Relaxed structures: LiCu3TiTe4

In LiCu3TiTe4, every Te atom was replaced by S or Se. Each began in the structure of LiCu3TiTe4, and the atoms and the lattice relaxed within its symmetry.

LiCu3TiTe4 (P-43m), relaxed in HSE06 (our DFT code):
{"group": "P-43m", "cell": {"a": 6.123}, "sites": [["Cu", "3c", 0, 0.5, 0.5], ["Li", "1a", 0, 0, 0], ["Te", "4e", 0.2557, 0.2557, 0.2557], ["Ti", "1b", 0.5, 0.5, 0.5]]}

LiCu3TiTe4 (P-43m), relaxed in r2SCAN+SOC (our DFT code):
{"group": "P-43m", "cell": {"a": 6.086}, "sites": [["Cu", "3c", 0, 0.5, 0.5], ["Li", "1a", 0, 0, 0], ["Te", "4e", 0.2537, 0.2537, 0.2537], ["Ti", "1b", 0.5, 0.5, 0.5]]}

LiCu3TiTe4 (P-43m), relaxed in rev-vdW-DF2 (CP2K):
{"group": "P-43m", "cell": {"a": 6.122}, "sites": [["Cu", "3c", 0, 0.5, 0.5], ["Li", "1a", 0, 0, 0], ["Te", "4e", 0.2522, 0.2522, 0.2522], ["Ti", "1b", 0.5, 0.5, 0.5]]}

LiCu3TiS4 (P-43m), relaxed in PBEsol (Quantum ESPRESSO):
{"group": "P-43m", "cell": {"a": 5.413}, "sites": [["Cu", "3c", 0, 0.5, 0.5], ["Li", "1a", 0, 0, 0], ["S", "4e", 0.2587, 0.2587, 0.2587], ["Ti", "1b", 0.5, 0.5, 0.5]]}

LiCu3TiS4 (P-43m), relaxed in r2SCAN (our DFT code):
{"group": "P-43m", "cell": {"a": 5.474}, "sites": [["Cu", "3c", 0, 0.5, 0.5], ["Li", "1a", 0, 0, 0], ["S", "4e", 0.2603, 0.2603, 0.2603], ["Ti", "1b", 0.5, 0.5, 0.5]]}

LiCu3TiS4 (P-43m), relaxed in HISS (our DFT code):
{"group": "P-43m", "cell": {"a": 5.512}, "sites": [["Cu", "3c", 0, 0.5, 0.5], ["Li", "1a", 0, 0, 0], ["S", "4e", 0.264, 0.264, 0.264], ["Ti", "1b", 0.5, 0.5, 0.5]]}

LiCu3TiS4 (P-43m), relaxed in rev-vdW-DF2 (CP2K):
{"group": "P-43m", "cell": {"a": 5.49}, "sites": [["Cu", "3c", 0, 0.5, 0.5], ["Li", "1a", 0, 0, 0], ["S", "4e", 0.2587, 0.2587, 0.2587], ["Ti", "1b", 0.5, 0.5, 0.5]]}

LiCu3TiSe4 (P-43m), relaxed in PBEsol (Quantum ESPRESSO):
{"group": "P-43m", "cell": {"a": 5.641}, "sites": [["Cu", "3c", 0, 0.5, 0.5], ["Li", "1a", 0, 0, 0], ["Se", "4e", 0.2554, 0.2554, 0.2554], ["Ti", "1b", 0.5, 0.5, 0.5]]}

LiCu3TiSe4 (P-43m), relaxed in r2SCAN (our DFT code):
{"group": "P-43m", "cell": {"a": 5.707}, "sites": [["Cu", "3c", 0, 0.5, 0.5], ["Li", "1a", 0, 0, 0], ["Se", "4e", 0.2571, 0.2571, 0.2571], ["Ti", "1b", 0.5, 0.5, 0.5]]}

LiCu3TiSe4 (P-43m), relaxed in WC (GPAW):
{"group": "P-43m", "cell": {"a": 5.67}, "sites": [["Cu", "3c", 0, 0.5, 0.5], ["Li", "1a", 0, 0, 0], ["Se", "4e", 0.2561, 0.2561, 0.2561], ["Ti", "1b", 0.5, 0.5, 0.5]]}

LiCu3TiSe4 (P-43m), relaxed in r2SCAN+SOC (our DFT code):
{"group": "P-43m", "cell": {"a": 5.707}, "sites": [["Cu", "3c", 0, 0.5, 0.5], ["Li", "1a", 0, 0, 0], ["Se", "4e", 0.2571, 0.2571, 0.2571], ["Ti", "1b", 0.5, 0.5, 0.5]]}

LiCu3TiSe4 (P-43m), relaxed in HISS (our DFT code):
{"group": "P-43m", "cell": {"a": 5.743}, "sites": [["Cu", "3c", 0, 0.5, 0.5], ["Li", "1a", 0, 0, 0], ["Se", "4e", 0.2608, 0.2608, 0.2608], ["Ti", "1b", 0.5, 0.5, 0.5]]}

LiCu3TiSe4 (P-43m), relaxed in rev-vdW-DF2 (CP2K):
{"group": "P-43m", "cell": {"a": 5.732}, "sites": [["Cu", "3c", 0, 0.5, 0.5], ["Li", "1a", 0, 0, 0], ["Se", "4e", 0.2553, 0.2553, 0.2553], ["Ti", "1b", 0.5, 0.5, 0.5]]}
